Relaxed crystal structures

Mn2NbS6 (C2/m), relaxed in r2SCAN+rVV10:
{"group": "C2/m", "cell": {"a": 5.741, "b": 9.946, "c": 6.216, "beta": 107.44}, "sites": [["Nb", "2a", 0, 0, 0], ["Mn", "4g", 0, 0.3333, 0], ["S", "4i", 0.7264, 0, 0.2381], ["S", "8j", 0.2525, 0.1755, 0.2373]]}

Ni2Te4I (R-3m), relaxed in r2SCAN+rVV10:
{"group": "R-3m", "cell": {"a": 3.88, "c": 39.37}, "sites": [["Ni", "6c", 0, 0, 0.4326], ["Te", "6c", 0, 0, 0.1309], ["Te", "6c", 0, 0, 0.2668], ["I", "3a", 0, 0, 0]]}

Ni2Te4I (C2), relaxed in r2SCAN+rVV10:
{"group": "C2", "cell": {"a": 19.032, "b": 5.112, "c": 7.696, "beta": 102.19}, "sites": [["Ni", "4c", 0.1605, 0, 0.3265], ["Ni", "4c", 0.1745, 0.017, 0.8339], ["Te", "4c", 0.1079, 0.2593, 0.0351], ["Te", "4c", 0.113, 0.2685, 0.5638], ["Te", "4c", 0.2, 0.7105, 0.0923], ["Te", "4c", 0.2069, 0.7117, 0.6075], ["I", "4c", 0.026, 0.787, 0.2654]]}

YSeI (Pmmn), relaxed in r2SCAN+rVV10:
{"group": "Pmmn", "origin": 2, "cell": {"a": 4.224, "b": 5.634, "c": 8.855}, "sites": [["Y", "2a", 0.25, 0.25, 0.1267], ["Se", "2b", 0.25, 0.75, 0.0911], ["I", "2b", 0.25, 0.75, 0.628]]}
